Relaxed structures: Hg0.0625Mg0.9375S/Cd0.3125Mg0.6875S on GaAs(001)

Each layer is strained to the substrate's lattice, and an alloy is one quasirandom cell.

A superlattice of the two layers (Cd9Hg2Mg37S48), relaxed in r2SCAN:
96
Lattice="7.9917 0 0 0 7.9917 0 0 0 34.4447" pbc="T T T"
Hg 0.01 7.977 0.715
Mg 3.987 7.98 0.727
Mg 0.007 4.006 0.764
Mg 3.985 4.007 0.751
S 1.997 4.004 2.173
S 5.991 3.997 2.152
S 2.078 7.983 2.233
S 5.918 7.987 2.21
Mg 2.001 2.011 3.585
Mg 5.99 2.01 3.576
Mg 2.001 5.979 3.601
Mg 5.99 5.978 3.583
S 3.999 2.003 4.992
S 7.989 1.999 4.983
S 4.001 5.986 4.999
S 7.987 5.99 4.991
Mg 3.997 0 6.389
Mg 7.99 0.001 6.392
Mg 3.997 3.993 6.394
Mg 7.99 3.993 6.397
S 2.003 3.994 7.794
S 5.988 3.994 7.796
S 1.999 7.991 7.8
S 5.992 7.991 7.802
Mg 2.013 1.999 9.199
Mg 5.979 1.999 9.199
Mg 2.013 5.99 9.2
Mg 5.979 5.99 9.2
S 3.996 1.996 10.624
S -0.001 2.074 10.566
S -0.001 5.915 10.569
S 3.996 5.993 10.627
Mg 3.998 0 12.026
Mg 3.998 3.993 12.033
Hg 7.99 0 12.062
Mg 7.989 3.993 12.06
S 2.004 3.989 13.445
S 2.093 0.003 13.535
S 5.9 0.001 13.544
S 5.987 3.991 13.455
Mg 2.02 2.024 14.892
Mg 5.971 2.023 14.901
Mg 2.02 5.965 14.872
Mg 5.971 5.965 14.89
S 0.009 5.989 16.233
S 0.004 2.006 16.253
S 3.991 2.071 16.329
S 3.985 5.908 16.31
Cd 0.024 4.006 17.806
Mg 3.982 3.995 17.82
Cd 0.015 7.985 17.781
Cd 3.972 7.974 17.769
S 2.059 3.997 19.321
S 5.94 4.061 19.255
S 5.989 7.939 19.297
S 1.996 0.003 19.362
Mg 1.999 2.009 20.738
Cd 5.985 2.016 20.744
Mg 2.003 5.987 20.741
Mg 5.992 5.989 20.733
S 4.006 5.995 22.146
S 7.984 5.991 22.139
S 0.059 2.003 22.213
S 3.929 2.002 22.224
Mg 4.003 4.02 23.577
Mg 7.982 4.018 23.578
Mg 4.003 7.973 23.576
Mg 7.984 7.973 23.578
S 1.998 4.074 24.949
S 5.991 3.999 24.996
S 2.002 7.925 24.961
S 5.989 7.989 25.005
Cd 2.016 2.009 26.412
Mg 5.985 2.002 26.408
Mg 2.009 5.994 26.43
Mg 5.983 5.99 26.417
S 3.993 5.928 27.84
S 0.002 5.998 27.794
S 7.933 2.001 27.86
S 4.062 2.052 27.907
Mg 3.99 4.011 29.347
Cd 3.984 7.963 29.347
Cd 0.011 4.021 29.378
Cd 0.003 7.973 29.373
S 5.92 4.078 30.818
S 2.074 4 30.856
S 5.984 7.928 30.898
S 2.001 7.987 30.931
Mg 2.022 2.018 32.283
Cd 5.959 2.032 32.302
Mg 2.025 5.972 32.302
Mg 5.968 5.977 32.329
S 0.061 2.089 33.721
S 0.006 5.897 33.674
S 3.921 2.005 33.81
S 3.99 5.987 33.76
